Relaxed surfaces of Rh2SnTe (Pmn21)

Miller indices refer to the conventional cell with roughly a = 3.9 Å, b = 5.9 Å, c = 6.4 Å. A slab's termination, or an adsorbate's site, needn't be the most stable one. Unless it was free, the lattice is the bulk crystal's, which may come from another functional.

A (001) slab (8 Rh, 4 Sn and 4 Te atoms), relaxed in RPBE with the first 11 atoms held:
16
Lattice="3.9718 0 0 0 6.0935 0 0 0 26.1144" pbc="T T F"
Sn 0 5.778 6.072
Rh 1.986 1.383 6.713
Rh 1.986 4.514 7.267
Te 0 2.736 7.85
Sn 1.986 0.279 9.164
Rh 0 4.581 9.766
Rh 0 1.584 10.493
Te 1.986 3.417 11.206
Sn 0 5.815 12.408
Rh 1.986 1.513 13.01
Rh 1.986 4.51 13.737
Te 0 2.672 14.398
Sn 1.986 0.181 15.784
Rh 0 4.471 16.266
Rh 0 1.682 16.751
Te 1.986 3.403 17.776

A (001) slab with H added as an adsorbate (1 H, 16 Rh, 8 Sn and 8 Te atoms), relaxed in RPBE with the first 22 atoms held:
33
Lattice="3.9718 6.0935 0 -3.9718 6.0935 0 0 0 26.1144" pbc="T T F"
Sn 0 5.778 6.072
Sn 0 11.872 6.072
Rh -1.986 7.476 6.713
Rh 1.986 7.476 6.713
Rh -1.986 4.514 7.267
Rh 1.986 4.514 7.267
Te 0 2.736 7.85
Te 0 8.83 7.85
Sn -1.986 6.372 9.164
Sn 1.986 6.372 9.164
Rh 0 4.581 9.766
Rh 0 10.674 9.766
Rh 0 1.584 10.493
Rh 0 7.677 10.493
Te -1.986 3.417 11.206
Te 1.986 3.417 11.206
Sn 0 5.815 12.408
Sn 0 11.908 12.408
Rh -1.986 7.606 13.01
Rh 1.986 7.606 13.01
Rh -1.986 4.51 13.737
Rh 1.986 4.51 13.737
Te 0 2.607 14.402
Te 0 8.829 14.418
Sn -1.876 6.288 15.75
Sn 1.876 6.287 15.749
Rh 0 4.351 16.254
Rh 0.001 10.712 16.351
Rh -0.001 1.518 16.809
Rh 0 7.892 16.78
H -0.001 12.078 17.509
Te -1.944 3.346 17.816
Te 1.944 3.346 17.814

A (001) slab with H added as an adsorbate (1 H, 16 Rh, 8 Sn and 8 Te atoms), relaxed in RPBE with the first 22 atoms held:
33
Lattice="3.9718 6.0935 0 -3.9718 6.0935 0 0 0 26.1144" pbc="T T F"
Te -1.986 3.395 5.797
Te 1.986 3.395 5.797
Rh 0 1.673 6.823
Rh 0 7.766 6.823
Rh 0 4.472 7.305
Rh 0 10.566 7.305
Sn -1.986 6.268 7.814
Sn 1.986 6.268 7.814
Te 0 2.677 9.164
Te 0 8.77 9.164
Rh -1.986 4.51 9.877
Rh 1.986 4.51 9.877
Rh -1.986 7.606 10.604
Rh 1.986 7.606 10.604
Sn 0 5.815 11.206
Sn 0 11.908 11.206
Te -1.986 3.417 12.408
Te 1.986 3.417 12.408
Rh 0 1.584 13.121
Rh 0 7.677 13.121
Rh 0 4.581 13.848
Rh 0 10.674 13.848
Sn 1.986 6.33 14.429
Sn -1.986 6.386 14.419
Te -0.055 2.698 15.697
Te 0.055 8.792 15.697
Rh -1.986 4.571 16.32
Rh 1.986 4.417 16.477
Rh 1.986 7.422 16.899
Rh -1.986 7.596 16.962
Sn -0.026 5.804 17.549
Sn 0.026 11.898 17.549
H 1.986 3.187 17.729

A (001) slab with H added as an adsorbate (1 H, 16 Rh, 8 Sn and 8 Te atoms), relaxed in RPBE with the first 22 atoms held:
33
Lattice="3.9718 6.0935 0 -3.9718 6.0935 0 0 0 26.1144" pbc="T T F"
Sn 0 5.778 6.072
Sn 0 11.872 6.072
Rh -1.986 7.476 6.713
Rh 1.986 7.476 6.713
Rh -1.986 4.514 7.267
Rh 1.986 4.514 7.267
Te 0 2.736 7.85
Te 0 8.83 7.85
Sn -1.986 6.372 9.164
Sn 1.986 6.372 9.164
Rh 0 4.581 9.766
Rh 0 10.674 9.766
Rh 0 1.584 10.493
Rh 0 7.677 10.493
Te -1.986 3.417 11.206
Te 1.986 3.417 11.206
Sn 0 5.815 12.408
Sn 0 11.908 12.408
Rh -1.986 7.606 13.01
Rh 1.986 7.606 13.01
Rh -1.986 4.51 13.737
Rh 1.986 4.51 13.737
Te 0 2.685 14.394
Te 0 8.737 14.415
Sn -2.016 6.277 15.801
Sn 2.016 6.277 15.801
Rh 0 10.525 16.246
Rh 0 4.497 16.274
Rh 0 7.727 16.766
Rh 0 1.702 16.887
Te -1.954 3.406 17.817
Te 1.954 3.406 17.817
H 0 0.809 18.209
